Relaxed structures from a DFT study of N on O's site in amorphous In-Ga-Zn oxide (In:Ga:Zn = 1:1:4)

They can include metastable forms and reference structures, such as a clean host or a free molecule. Learned potentials proposed many of the starting structures, and made any amorphous part.

A periodic cell (Ga12In12NO83Zn48, charge +1), relaxed in r2SCAN:
156
Lattice="12.4919 0 0 0 12.4919 0 0 0 12.4919" pbc="T T T"
Ga 2.515 2.103 0.053
Zn 0.686 7.146 0.115
O 2.869 4.695 0.152
O 1.943 0.369 0.256
O 9.678 5.908 0.335
Zn 5.43 10.884 0.268
O 5.643 0.319 0.407
In 7.488 6.297 0.363
Zn 3.886 6.405 0.414
O 5.407 7.515 0.378
O 6.379 4.56 0.476
O 11.313 0.983 0.711
O 8.508 2.187 0.784
O 9.647 9.03 0.942
O 8.453 11.817 1.044
Zn 11.563 9.764 1.394
Zn 2.752 11.416 1.398
Zn 0.389 0.335 1.535
Ga 7.348 3.369 1.537
O 3.297 2.458 1.722
O 0.859 10.881 1.823
In 9.687 0.822 1.954
Zn 4.934 1.232 1.952
Ga 3.057 4.249 1.955
O 0.32 6.705 2.002
Zn 10.195 5.252 2.108
Zn 5.591 8.335 2.127
O 5.71 10.272 2.104
O 7.356 7.347 2.162
O 3.802 5.941 2.371
Ga 8.92 8.293 2.48
Zn 7.484 11.113 2.534
O 6.083 2.592 2.642
O 8.381 4.465 2.626
O 3.613 12.477 2.791
O 10.765 11.824 3.019
O 9.838 6.877 3.127
O 0.745 1.486 3.169
In 1.951 6.664 3.24
O 1.777 4.41 3.283
O 11.636 9.192 3.28
Ga 0.84 9.951 3.448
O 2.194 8.742 3.47
Zn 0.192 3.291 3.6
Zn 11.638 7.255 3.554
O 8.438 9.716 3.556
Zn 4.933 11.327 3.604
O 11.061 4.27 3.664
Zn 7.731 5.95 3.715
Zn 2.64 1.416 3.755
O 9.086 1.654 3.788
O 6.637 12.298 3.831
Zn 12.094 0.19 4.105
O 5.091 8.261 4.051
Zn 10.215 10.37 4.145
Zn 9.239 3.504 4.162
Zn 4.812 6.346 4.155
Ga 5.786 3.276 4.332
O 6.09 5.049 4.473
O 3.991 2.848 4.702
Zn 6.863 8.937 4.694
Ga 7.728 0.878 4.816
O 0.693 11.112 4.827
Zn 3.461 8.943 4.945
O 3.001 6.269 5.03
O 7.736 7.324 5.017
Zn 2.582 4.234 5.17
O 3.955 10.851 5.246
O 6.978 2.45 5.489
O 11.769 6.934 5.489
O 9.093 4.775 5.738
O 2.281 1.081 5.784
O 0.571 3.723 5.759
O 11.691 0.693 5.891
In 11.205 4.899 5.889
Zn 2.232 11.634 5.901
O 8.734 0.025 6.132
O 10.448 9.94 6.072
O 6.836 10.141 6.141
Zn 3.995 1.754 6.364
Ga 5.33 11.045 6.506
Zn 0.623 1.865 6.557
Ga 11 8.204 6.616
O 2.513 8.457 6.577
Zn 11.877 11.233 6.625
O 5.353 0.362 6.787
In 7.966 6.415 6.755
Zn 8.577 10.68 6.799
Ga 10.136 0.943 6.904
Zn 8.093 3.358 6.949
Ga 2.91 6.669 6.909
O 2.989 4.719 7.1
O 10.058 2.743 7.181
O 9.637 7.433 7.549
O 1.15 11.19 7.531
Zn 1.212 4.415 7.734
O 6.858 4.834 7.678
Zn 4.874 4.582 7.883
O 4.486 6.729 7.892
O 11.855 5.007 8.013
O 4.592 10.163 7.954
O 4.596 2.552 8.127
O 12.077 8.521 8.129
Ga 6.033 1.314 8.24
In 1.559 9.233 8.217
O 10.866 12.27 8.18
O 7.692 1.968 8.323
Zn 5.385 8.454 8.316
O 7.129 7.594 8.438
N 0.37 2.039 8.579
Zn 11.233 3.176 8.666
O 1.774 6.782 8.687
O 8.362 10.402 8.711
Zn 0.63 0.092 8.843
O 1.473 2.989 9.03
Zn 3.977 11.51 9.037
In 12.111 6.706 9.26
Zn 3.127 2.111 9.404
In 8.944 8.443 9.368
O 2.676 0.195 9.59
In 6.968 5.806 9.623
Zn 9.864 11.599 9.63
O 5.642 12.487 9.557
In 3.496 6.606 9.902
Zn 7.218 11.407 9.947
O 4.985 5.121 10.101
In 8.437 2.453 10.237
O 4.487 8.448 10.164
O 1.523 9.844 10.226
O 8.426 4.562 10.306
O 10.293 7.07 10.275
O 10.54 2.988 10.513
O 8.599 0.279 10.662
O 10.072 9.977 10.741
O 12.421 12.078 10.676
Zn 12.076 10.089 10.89
O 7.578 7.343 11.043
O 6.574 2.314 11.131
Zn 10.133 5.079 11.073
Zn 5.149 0.983 11.165
O 3.801 2.387 11.245
O 12.404 5.813 11.2
Zn 1.94 11.718 11.151
In 11.832 1.536 11.304
Zn 6.039 8.539 11.318
Zn 2.98 9.085 11.37
Zn 5.323 3.768 11.5
O 6.888 10.278 11.541
Zn 1.181 4.569 11.689
O 2.494 7.256 11.77
O 0.89 2.757 12
Zn 10.403 7.709 12.131
Zn 8.812 10.401 12.246
O 12.128 8.752 12.323
O 3.528 10.651 12.278
Zn 7.55 0.722 12.388

A periodic cell (Ga12In12NO83Zn48, charge +1), relaxed in HSE06:
156
Lattice="12.4919 0 0 0 12.4919 0 0 0 12.4919" pbc="T T T"
Ga 2.512 2.111 0.046
Zn 0.691 7.15 0.103
O 2.83 4.714 0.151
O 1.946 0.38 0.263
O 9.647 5.912 0.325
Zn 5.426 10.891 0.274
O 5.652 0.322 0.402
In 7.465 6.306 0.375
Zn 3.86 6.427 0.415
O 5.397 7.52 0.391
O 6.407 4.555 0.475
O 11.303 0.964 0.727
O 8.521 2.18 0.815
O 9.643 9.026 0.936
O 8.456 11.815 1.06
Zn 11.577 9.73 1.387
Zn 2.748 11.42 1.392
Zn 0.392 0.34 1.543
Ga 7.362 3.366 1.549
O 3.298 2.481 1.704
O 0.862 10.878 1.826
Zn 4.927 1.247 1.934
Ga 3.037 4.266 1.94
In 9.685 0.813 1.973
O 0.347 6.737 2.006
Zn 10.17 5.255 2.1
Zn 5.586 8.347 2.14
O 5.699 10.28 2.111
O 7.352 7.35 2.163
O 3.784 5.953 2.364
Ga 8.916 8.293 2.47
Zn 7.476 11.109 2.547
O 6.091 2.587 2.636
O 8.38 4.463 2.64
O 3.617 12.487 2.783
O 9.839 6.887 3.108
O 10.758 11.848 3.055
O 0.74 1.498 3.168
In 1.958 6.677 3.243
O 1.78 4.428 3.276
O 11.635 9.201 3.273
Zn 11.632 7.264 3.543
O 2.169 8.743 3.512
Ga 0.831 9.962 3.452
Zn 0.197 3.312 3.606
O 8.438 9.704 3.554
Zn 4.932 11.349 3.613
Zn 2.64 1.429 3.744
O 11.064 4.288 3.652
Zn 7.71 5.95 3.711
O 9.085 1.663 3.793
O 6.647 12.293 3.853
Zn 12.093 0.214 4.122
O 5.088 8.255 4.067
Zn 10.213 10.367 4.143
Zn 9.268 3.514 4.168
Zn 4.796 6.342 4.158
Ga 5.788 3.269 4.321
O 6.074 5.04 4.444
O 3.997 2.847 4.686
Zn 6.872 8.913 4.712
Ga 7.737 0.885 4.819
O 0.688 11.123 4.824
O 2.989 6.291 5.034
O 7.732 7.298 5.036
Zn 3.448 8.929 4.973
Zn 2.569 4.234 5.161
O 3.948 10.84 5.25
O 6.969 2.446 5.488
O 11.77 6.948 5.481
O 0.564 3.75 5.734
O 2.282 1.103 5.769
O 9.139 4.771 5.765
O 11.694 0.716 5.906
In 11.238 4.924 5.888
Zn 2.228 11.666 5.88
O 8.739 0.026 6.134
O 10.467 9.939 6.076
O 6.83 10.142 6.137
Zn 3.998 1.767 6.353
Zn 0.628 1.911 6.547
Ga 5.321 11.03 6.506
Ga 11.021 8.211 6.617
O 2.526 8.43 6.643
Zn 11.875 11.26 6.614
O 5.318 0.341 6.805
In 8.01 6.403 6.763
Zn 8.568 10.686 6.801
Ga 10.137 0.935 6.915
Ga 2.916 6.634 6.92
Zn 8.093 3.349 6.957
O 3.023 4.682 7.058
O 10.028 2.714 7.226
O 9.647 7.464 7.544
O 1.148 11.224 7.519
O 6.872 4.845 7.665
Zn 1.26 4.494 7.828
Zn 4.893 4.573 7.861
O 4.484 6.71 7.901
O 11.845 5.006 8.009
O 4.6 10.157 7.96
O 4.595 2.543 8.128
O 12.128 8.474 8.121
Ga 6.016 1.301 8.235
In 1.549 9.299 8.191
O 10.866 12.259 8.183
O 7.664 1.956 8.325
Zn 5.386 8.434 8.315
O 7.146 7.579 8.442
N 0.402 2.07 8.557
Zn 11.244 3.169 8.665
O 1.772 6.549 8.685
O 8.353 10.393 8.715
Zn 0.619 0.124 8.851
O 1.473 2.99 9.036
Zn 3.999 11.522 9.035
In 12.104 6.685 9.262
Zn 3.126 2.108 9.409
In 8.941 8.444 9.354
O 5.647 0 9.568
O 2.68 0.191 9.588
In 6.977 5.796 9.614
Zn 9.848 11.592 9.623
In 3.502 6.584 9.894
Zn 7.214 11.399 9.963
O 5.007 5.128 10.108
In 8.44 2.437 10.207
O 8.446 4.54 10.231
O 4.489 8.418 10.157
O 1.521 9.838 10.195
O 10.286 7.08 10.254
O 10.532 2.937 10.51
O 8.592 0.27 10.662
O 10.067 9.974 10.734
O 12.427 12.092 10.686
Zn 12.073 10.095 10.879
O 7.564 7.308 11.047
O 6.606 2.317 11.144
Zn 10.094 5.093 11.066
Zn 5.167 1.004 11.17
O 3.806 2.394 11.249
O 12.384 5.817 11.202
Zn 1.945 11.735 11.151
In 11.811 1.525 11.338
Zn 6.038 8.517 11.319
Zn 2.986 9.089 11.335
Zn 5.352 3.768 11.493
O 6.876 10.262 11.547
Zn 1.147 4.552 11.682
O 2.493 7.259 11.737
O 0.879 2.74 11.995
Zn 10.388 7.713 12.112
O 12.124 8.749 12.304
Zn 8.804 10.402 12.25
O 3.52 10.651 12.267
Zn 7.568 0.731 12.4

A periodic cell (Ga12In12NO83Zn48, net moment 1 μB), relaxed in r2SCAN:
156
Lattice="12.4919 0 0 0 12.4919 0 0 0 12.4919" pbc="T T T"
Ga 2.49 2.068 0.117
Zn 0.602 7.006 0.073
O 2.887 4.652 0.18
O 1.93 0.314 0.252
O 9.629 5.935 0.3
Zn 5.41 10.834 0.252
O 5.67 0.267 0.434
In 7.447 6.314 0.355
Zn 3.845 6.388 0.391
O 5.378 7.493 0.377
O 6.402 4.547 0.484
O 11.285 0.87 0.787
O 8.515 2.166 0.842
O 9.645 9.029 0.929
O 8.44 11.799 1.052
Zn 2.758 11.333 1.346
Zn 11.623 9.602 1.359
Zn 0.39 0.24 1.566
Ga 7.343 3.36 1.561
O 3.265 2.414 1.797
O 0.851 10.807 1.81
In 9.65 0.794 2.025
Zn 4.953 1.183 1.972
Ga 3.064 4.235 1.961
Zn 10.168 5.273 2.045
O 0.269 6.741 1.997
Zn 5.549 8.31 2.129
O 5.682 10.248 2.109
O 7.333 7.366 2.151
O 3.807 5.938 2.378
Ga 8.901 8.307 2.464
Zn 7.442 11.104 2.528
O 8.35 4.487 2.627
O 6.053 2.597 2.653
O 3.602 12.41 2.754
O 0.721 1.455 3.132
O 9.803 6.884 3.106
O 10.719 11.854 3.127
O 1.739 4.418 3.232
In 1.932 6.656 3.19
O 11.611 9.172 3.276
O 2.191 8.732 3.447
Zn 0.138 3.28 3.503
O 11.029 4.298 3.535
Ga 0.821 9.918 3.456
Zn 11.599 7.219 3.572
O 8.408 9.717 3.553
Zn 4.917 11.298 3.628
Zn 2.643 1.414 3.667
Zn 7.696 5.978 3.685
O 9.048 1.694 3.829
O 6.614 12.317 3.821
Zn 12.104 0.189 4.132
Zn 9.269 3.551 4.135
O 5.09 8.227 4.06
Zn 10.19 10.346 4.149
Zn 4.761 6.309 4.187
Ga 5.758 3.283 4.35
O 6.093 5.055 4.498
O 3.959 2.891 4.705
Zn 6.843 8.927 4.71
Ga 7.702 0.886 4.834
O 0.67 11.074 4.839
Zn 3.448 8.883 4.94
O 2.942 6.281 5.009
O 7.757 7.329 5.011
Zn 2.443 4.237 5.147
O 3.951 10.799 5.264
O 6.896 2.414 5.537
O 0.439 3.629 5.531
O 11.742 6.927 5.504
O 2.307 1.025 5.661
O 9.138 4.72 5.775
O 11.725 0.678 5.927
In 11.251 4.879 5.928
Zn 2.233 11.591 5.889
O 8.727 0.034 6.144
O 10.416 9.938 6.072
O 6.803 10.171 6.13
Zn 3.949 1.784 6.347
Zn 0.712 1.885 6.386
Ga 10.962 8.203 6.624
O 2.513 8.447 6.567
Ga 5.271 10.988 6.579
Zn 11.891 11.185 6.643
In 7.935 6.385 6.736
Zn 8.552 10.683 6.793
O 5.2 0.317 6.881
Ga 10.158 0.914 6.915
Ga 2.759 6.619 6.912
Zn 8.093 3.332 6.954
O 2.748 4.676 7.037
O 10.062 2.688 7.298
O 9.586 7.427 7.532
O 1.177 11.214 7.546
O 6.862 4.808 7.654
Zn 4.838 4.591 7.859
O 4.377 6.574 7.852
O 11.908 4.976 8.027
O 4.519 2.603 8.117
Zn 1.258 4.088 8.114
O 12.027 8.579 8.118
O 4.529 10.164 8.065
In 1.559 9.217 8.225
O 10.873 12.226 8.181
Ga 5.947 1.345 8.255
O 7.618 1.963 8.317
N 0.497 2.172 8.348
O 7.048 7.571 8.412
Zn 5.212 8.327 8.36
Zn 11.269 3.173 8.725
O 1.718 6.987 8.688
O 8.332 10.401 8.707
Zn 0.568 0.21 8.773
Zn 3.876 11.688 8.944
In 12.113 6.714 9.236
In 8.876 8.435 9.336
O 5.598 0.012 9.573
O 2.614 0.435 9.551
Zn 3.075 2.442 9.562
In 7.02 5.762 9.613
Zn 9.836 11.589 9.624
O 2.322 4.289 9.761
In 3.345 6.273 9.904
Zn 7.16 11.387 9.941
O 5.112 5.076 10.128
In 8.445 2.429 10.198
O 8.566 4.541 10.198
O 10.281 7.12 10.221
O 4.389 8.193 10.166
O 1.524 9.916 10.223
O 10.558 2.83 10.499
O 8.564 0.247 10.648
O 12.421 12.133 10.61
O 10.068 9.996 10.75
Zn 12.074 10.097 10.847
O 7.567 7.337 11.02
Zn 10.21 5.123 11.055
Zn 1.95 11.766 11.069
Zn 5.173 0.957 11.203
O 6.618 2.296 11.171
O 12.287 5.69 11.175
Zn 5.959 8.477 11.26
Zn 2.932 8.986 11.298
In 11.803 1.479 11.433
O 3.851 2.334 11.385
Zn 1.296 4.496 11.429
Zn 5.33 3.747 11.538
O 6.852 10.216 11.512
O 2.402 7.17 11.762
O 0.891 2.71 11.981
Zn 10.346 7.739 12.069
O 12.127 8.689 12.239
Zn 8.791 10.4 12.236
O 3.525 10.57 12.222
Zn 7.569 0.725 12.392

A periodic cell (Ga12In12NO83Zn48, net moment 1 μB), relaxed in HSE06:
156
Lattice="12.4919 0 0 0 12.4919 0 0 0 12.4919" pbc="T T T"
Ga 2.487 2.083 0.106
Zn 0.608 7.017 0.072
O 2.853 4.662 0.183
O 1.932 0.331 0.256
O 9.609 5.956 0.299
Zn 5.405 10.842 0.256
O 5.673 0.274 0.424
In 7.434 6.318 0.363
Zn 3.828 6.399 0.394
O 5.376 7.489 0.388
O 6.424 4.544 0.482
O 11.285 0.884 0.793
O 8.518 2.159 0.86
O 9.636 9.036 0.933
O 8.444 11.8 1.066
Zn 2.749 11.343 1.343
Zn 11.617 9.61 1.363
Zn 0.394 0.259 1.571
Ga 7.35 3.356 1.567
O 3.255 2.432 1.784
O 0.849 10.818 1.818
Zn 4.937 1.202 1.945
In 9.655 0.788 2.024
Ga 3.039 4.246 1.953
Zn 10.147 5.274 2.045
O 0.296 6.749 2.008
Zn 5.555 8.322 2.134
O 5.68 10.257 2.112
O 7.334 7.361 2.15
O 3.789 5.941 2.373
Ga 8.898 8.3 2.458
Zn 7.443 11.098 2.54
O 6.054 2.593 2.646
O 8.35 4.479 2.635
O 3.608 12.423 2.748
O 0.714 1.458 3.147
O 9.803 6.888 3.099
O 10.718 11.858 3.13
O 1.741 4.427 3.24
In 1.943 6.666 3.196
O 11.616 9.172 3.273
Zn 0.143 3.295 3.509
O 11.03 4.301 3.528
O 2.18 8.734 3.461
Ga 0.818 9.923 3.455
Zn 11.596 7.221 3.562
O 8.411 9.701 3.551
Zn 4.922 11.324 3.63
Zn 2.639 1.412 3.669
Zn 7.681 5.971 3.685
O 9.058 1.686 3.823
O 6.632 12.308 3.841
Zn 12.099 0.186 4.145
Zn 9.285 3.546 4.133
O 5.093 8.224 4.064
Zn 10.193 10.339 4.143
Zn 4.755 6.31 4.183
Ga 5.759 3.273 4.34
O 6.076 5.042 4.472
O 3.965 2.887 4.708
Zn 6.854 8.909 4.723
Ga 7.718 0.887 4.833
O 0.67 11.071 4.837
Zn 3.448 8.886 4.942
O 2.94 6.291 5.01
O 7.742 7.301 5.027
Zn 2.451 4.245 5.145
O 3.955 10.8 5.264
O 6.905 2.413 5.522
O 0.43 3.646 5.541
O 11.733 6.927 5.501
O 2.313 1.024 5.665
O 9.162 4.718 5.784
O 11.727 0.674 5.941
In 11.257 4.893 5.924
Zn 2.227 11.591 5.887
O 8.733 0.038 6.15
O 10.424 9.932 6.069
O 6.805 10.17 6.127
Zn 3.957 1.777 6.344
Zn 0.713 1.89 6.37
Ga 10.963 8.202 6.62
O 2.53 8.444 6.587
Ga 5.274 10.981 6.574
Zn 11.89 11.186 6.647
In 7.959 6.373 6.744
Zn 8.549 10.689 6.798
O 5.191 0.305 6.897
Ga 10.163 0.906 6.926
Ga 2.766 6.617 6.916
Zn 8.094 3.324 6.956
O 2.744 4.684 7.03
O 10.052 2.669 7.307
O 9.582 7.441 7.524
O 1.177 11.196 7.546
O 6.876 4.815 7.653
Zn 4.849 4.591 7.867
O 4.376 6.566 7.86
O 11.895 4.984 8.03
O 4.526 2.602 8.116
Zn 1.245 4.118 8.102
O 12.034 8.553 8.11
O 4.551 10.163 8.064
In 1.547 9.205 8.219
O 10.867 12.211 8.185
Ga 5.943 1.34 8.257
O 7.606 1.962 8.325
N 0.495 2.167 8.35
O 7.061 7.553 8.422
Zn 5.218 8.317 8.364
Zn 11.251 3.182 8.729
O 1.716 6.978 8.689
O 8.328 10.385 8.711
Zn 0.576 0.191 8.781
Zn 3.895 11.695 8.935
In 12.115 6.71 9.236
In 8.872 8.429 9.322
O 5.601 0.019 9.579
O 2.619 0.43 9.552
Zn 3.086 2.446 9.565
In 7.03 5.751 9.612
Zn 9.822 11.579 9.626
O 2.321 4.293 9.748
In 3.345 6.274 9.896
Zn 7.152 11.375 9.95
O 5.121 5.087 10.126
In 8.447 2.416 10.188
O 8.579 4.528 10.168
O 10.281 7.136 10.207
O 4.393 8.18 10.165
O 1.523 9.91 10.204
O 10.544 2.764 10.483
O 8.546 0.233 10.649
O 12.427 12.134 10.623
O 10.066 9.991 10.754
Zn 12.077 10.098 10.848
O 7.563 7.308 11.025
Zn 10.177 5.175 11.052
Zn 1.956 11.772 11.073
Zn 5.185 0.977 11.202
O 6.637 2.303 11.17
O 12.279 5.703 11.165
Zn 5.963 8.454 11.264
Zn 2.935 8.99 11.277
In 11.804 1.47 11.44
O 3.856 2.346 11.387
Zn 1.283 4.493 11.409
Zn 5.355 3.752 11.527
O 6.84 10.204 11.517
O 2.406 7.171 11.748
O 0.887 2.703 11.96
Zn 10.335 7.767 12.057
O 12.123 8.695 12.247
Zn 8.778 10.403 12.238
O 3.517 10.574 12.22
Zn 7.578 0.726 12.401

A periodic cell (Ga12In12NO83Zn48, charge -1), relaxed in r2SCAN:
156
Lattice="12.4919 0 0 0 12.4919 0 0 0 12.4919" pbc="T T T"
Ga 2.479 2.079 0.1
Zn 0.59 7.01 0.088
O 2.914 4.642 0.199
Zn 5.397 10.851 0.248
O 1.913 0.323 0.266
O 9.622 5.94 0.288
In 7.436 6.292 0.348
O 5.6 0.293 0.382
O 6.364 4.534 0.446
Zn 3.856 6.371 0.403
O 5.374 7.495 0.376
O 11.262 0.834 0.742
O 8.479 2.17 0.811
O 9.634 9.044 0.92
O 8.399 11.817 1.034
Zn 11.611 9.611 1.364
Zn 2.738 11.348 1.378
Ga 7.312 3.365 1.539
Zn 0.366 0.254 1.566
O 3.265 2.408 1.782
O 0.829 10.81 1.813
In 9.636 0.8 1.987
Zn 4.935 1.191 1.958
Ga 3.073 4.227 1.979
Zn 10.169 5.267 2.02
O 0.268 6.74 2.014
O 7.33 7.369 2.137
Zn 5.549 8.32 2.123
O 5.681 10.26 2.103
O 3.813 5.938 2.393
Ga 8.901 8.306 2.45
Zn 7.445 11.105 2.529
O 6.033 2.607 2.645
O 8.329 4.496 2.594
O 3.596 12.418 2.77
O 0.715 1.456 3.123
O 9.797 6.879 3.09
O 10.716 11.871 3.118
O 1.746 4.417 3.245
In 1.936 6.659 3.195
O 11.604 9.163 3.281
O 2.19 8.742 3.447
Zn 0.136 3.279 3.52
O 11.021 4.282 3.482
O 8.417 9.718 3.539
Ga 0.811 9.921 3.461
Zn 11.589 7.2 3.584
Zn 4.922 11.312 3.629
Zn 2.628 1.416 3.691
Zn 7.696 5.982 3.672
O 9.041 1.706 3.787
O 6.614 12.34 3.796
Zn 12.097 0.208 4.148
Zn 9.269 3.563 4.107
O 5.094 8.24 4.056
Zn 10.197 10.361 4.146
Zn 4.762 6.32 4.197
Ga 5.75 3.29 4.351
O 6.094 5.063 4.488
O 3.954 2.897 4.71
Zn 6.852 8.931 4.704
Ga 7.705 0.903 4.813
O 0.671 11.083 4.836
Zn 3.453 8.904 4.938
O 2.944 6.3 5.011
O 7.751 7.327 5.006
Zn 2.425 4.238 5.168
O 3.963 10.815 5.269
O 6.926 2.443 5.509
O 0.425 3.62 5.534
O 11.731 6.905 5.512
O 2.293 1.038 5.671
O 9.141 4.719 5.756
O 11.741 0.701 5.939
Zn 2.231 11.607 5.889
In 11.246 4.845 5.993
O 8.742 0.061 6.114
O 10.428 9.946 6.066
O 6.847 10.224 6.07
Zn 3.924 1.793 6.371
Zn 0.714 1.915 6.528
Ga 10.959 8.202 6.612
O 2.527 8.473 6.57
Ga 5.316 11.028 6.553
In 7.932 6.369 6.726
Zn 11.883 11.225 6.675
O 5.248 0.351 6.838
Zn 8.58 10.715 6.785
Ga 10.163 0.946 6.902
Ga 2.778 6.643 6.913
Zn 8.11 3.329 6.958
O 2.765 4.708 7.037
O 10.102 2.716 7.309
O 9.583 7.418 7.512
O 1.179 11.205 7.545
O 6.873 4.801 7.666
Zn 4.815 4.571 7.938
O 4.392 6.585 7.856
O 4.655 10.129 8.028
O 4.471 2.587 8.138
O 11.932 4.966 8.054
O 12.002 8.579 8.119
Zn 1.306 4.173 8.172
In 1.53 9.214 8.225
O 10.839 12.242 8.168
Ga 5.921 1.361 8.268
O 7.609 1.965 8.311
O 7.073 7.56 8.414
Zn 5.245 8.303 8.355
N 0.821 2.191 8.508
Zn 11.464 3.015 8.698
O 1.715 7.028 8.677
O 8.341 10.4 8.69
Zn 0.732 0.216 8.813
Zn 3.953 11.528 9.011
In 12.12 6.71 9.242
In 8.891 8.441 9.316
Zn 2.748 2.349 9.457
O 2.707 0.223 9.638
In 7.053 5.755 9.619
Zn 9.85 11.605 9.629
O 5.627 12.486 9.557
O 2.345 4.447 9.816
In 3.351 6.32 9.918
Zn 7.18 11.388 9.931
O 5.137 5.103 10.107
In 8.454 2.421 10.187
O 10.278 7.122 10.209
O 4.383 8.229 10.169
O 1.493 9.854 10.243
O 8.568 4.528 10.257
O 10.581 2.792 10.442
O 12.43 12.109 10.604
O 8.562 0.245 10.654
O 10.055 10 10.747
Zn 12.059 10.091 10.852
Zn 10.239 5.108 11.046
O 7.57 7.343 11.028
Zn 5.075 0.977 11.135
O 6.575 2.284 11.119
Zn 1.95 11.689 11.132
O 12.271 5.698 11.196
O 3.739 2.342 11.263
Zn 5.963 8.478 11.261
Zn 2.915 8.974 11.333
In 11.84 1.475 11.405
Zn 1.308 4.512 11.447
Zn 5.266 3.727 11.474
O 6.837 10.225 11.509
O 2.399 7.172 11.806
O 0.856 2.749 12.061
Zn 10.328 7.738 12.062
Zn 8.777 10.417 12.227
O 12.106 8.684 12.251
O 3.501 10.546 12.272
Zn 7.504 0.743 12.362

A periodic cell (Ga12In12NO83Zn48, charge -1), relaxed in HSE06:
156
Lattice="12.4919 0 0 0 12.4919 0 0 0 12.4919" pbc="T T T"
Ga 2.476 2.093 0.088
Zn 0.594 7.028 0.091
O 2.871 4.655 0.21
O 1.915 0.339 0.271
O 9.595 5.974 0.28
Zn 5.393 10.861 0.254
O 5.603 0.302 0.372
O 6.384 4.531 0.44
In 7.416 6.3 0.357
Zn 3.834 6.383 0.411
O 5.369 7.491 0.388
O 11.262 0.837 0.749
O 8.481 2.164 0.83
O 9.627 9.059 0.927
O 8.403 11.821 1.051
Zn 11.605 9.623 1.373
Zn 2.73 11.358 1.377
Ga 7.316 3.362 1.543
Zn 0.371 0.269 1.573
O 3.256 2.426 1.768
O 0.83 10.818 1.826
Zn 4.918 1.211 1.933
In 9.641 0.796 1.991
Ga 3.047 4.236 1.976
Zn 10.146 5.269 2
O 0.296 6.752 2.026
O 7.329 7.37 2.136
Zn 5.552 8.333 2.13
O 5.677 10.27 2.108
O 3.796 5.939 2.392
Ga 8.899 8.302 2.443
Zn 7.446 11.1 2.542
O 6.033 2.605 2.639
O 8.324 4.494 2.595
O 3.602 12.432 2.764
O 0.71 1.457 3.137
O 9.796 6.881 3.077
O 10.715 11.876 3.126
In 1.947 6.668 3.204
O 1.748 4.425 3.259
O 11.61 9.159 3.282
O 11.019 4.271 3.427
Zn 0.137 3.293 3.519
O 2.182 8.742 3.462
O 8.421 9.703 3.54
Ga 0.809 9.921 3.464
Zn 11.582 7.194 3.576
Zn 4.926 11.339 3.633
Zn 2.624 1.415 3.695
Zn 7.682 5.977 3.669
O 9.049 1.704 3.781
O 6.629 12.333 3.814
Zn 9.297 3.565 4.093
O 5.098 8.236 4.063
Zn 10.201 10.354 4.142
Zn 12.099 0.202 4.162
Zn 4.755 6.32 4.197
Ga 5.75 3.283 4.342
O 6.08 5.053 4.465
O 3.958 2.896 4.712
Zn 6.865 8.913 4.717
Ga 7.718 0.909 4.809
O 0.67 11.076 4.837
Zn 3.453 8.905 4.943
O 2.942 6.31 5.014
O 7.741 7.3 5.022
Zn 2.425 4.245 5.17
O 3.967 10.816 5.27
O 6.928 2.441 5.499
O 0.402 3.632 5.536
O 11.719 6.898 5.51
O 2.295 1.037 5.675
O 9.171 4.714 5.762
Zn 2.224 11.608 5.889
O 11.74 0.691 5.952
In 11.253 4.856 6.021
O 8.742 0.065 6.116
O 10.433 9.937 6.065
O 6.848 10.22 6.07
Zn 3.932 1.786 6.365
Zn 0.709 1.918 6.519
Ga 5.318 11.017 6.55
Ga 10.96 8.199 6.607
O 2.541 8.469 6.588
In 7.955 6.357 6.732
Zn 11.881 11.224 6.689
Zn 8.577 10.721 6.79
O 5.237 0.336 6.853
Ga 10.163 0.935 6.908
Ga 2.781 6.641 6.92
Zn 8.115 3.321 6.957
O 2.75 4.719 7.033
O 10.097 2.698 7.312
O 9.582 7.426 7.505
O 1.181 11.193 7.55
O 6.892 4.807 7.663
Zn 4.827 4.571 7.948
O 4.388 6.575 7.861
O 4.672 10.125 8.028
O 4.48 2.587 8.132
O 11.925 4.969 8.07
O 12.01 8.556 8.108
Zn 1.303 4.176 8.177
In 1.521 9.204 8.22
O 10.818 12.221 8.166
Ga 5.92 1.357 8.263
O 7.601 1.964 8.314
O 7.086 7.54 8.422
Zn 5.251 8.29 8.359
N 0.832 2.192 8.5
Zn 11.463 2.993 8.699
O 1.714 7.028 8.681
O 8.333 10.382 8.695
Zn 0.761 0.214 8.822
Zn 3.974 11.535 9.004
In 12.128 6.709 9.242
In 8.886 8.435 9.297
Zn 2.749 2.35 9.456
O 5.632 0.003 9.559
O 2.717 0.216 9.643
In 7.066 5.741 9.618
Zn 9.83 11.595 9.631
O 2.349 4.461 9.816
In 3.351 6.321 9.911
Zn 7.168 11.374 9.939
O 5.149 5.111 10.101
In 8.459 2.405 10.174
O 8.591 4.514 10.217
O 10.281 7.147 10.194
O 4.388 8.214 10.168
O 1.497 9.85 10.225
O 10.567 2.697 10.415
O 12.445 12.11 10.612
O 8.541 0.226 10.657
O 10.054 9.997 10.753
Zn 12.065 10.096 10.851
Zn 10.202 5.183 11.037
O 7.561 7.312 11.031
Zn 5.089 0.997 11.132
O 6.597 2.291 11.115
Zn 1.961 11.693 11.139
O 12.26 5.718 11.191
O 3.744 2.353 11.264
Zn 5.965 8.457 11.268
Zn 2.918 8.978 11.313
In 11.839 1.456 11.415
Zn 1.289 4.514 11.434
Zn 5.29 3.731 11.46
O 6.824 10.213 11.516
O 2.401 7.177 11.796
O 0.853 2.738 12.028
Zn 10.316 7.781 12.047
Zn 8.766 10.427 12.23
O 12.103 8.698 12.261
O 3.494 10.55 12.272
Zn 7.514 0.746 12.371
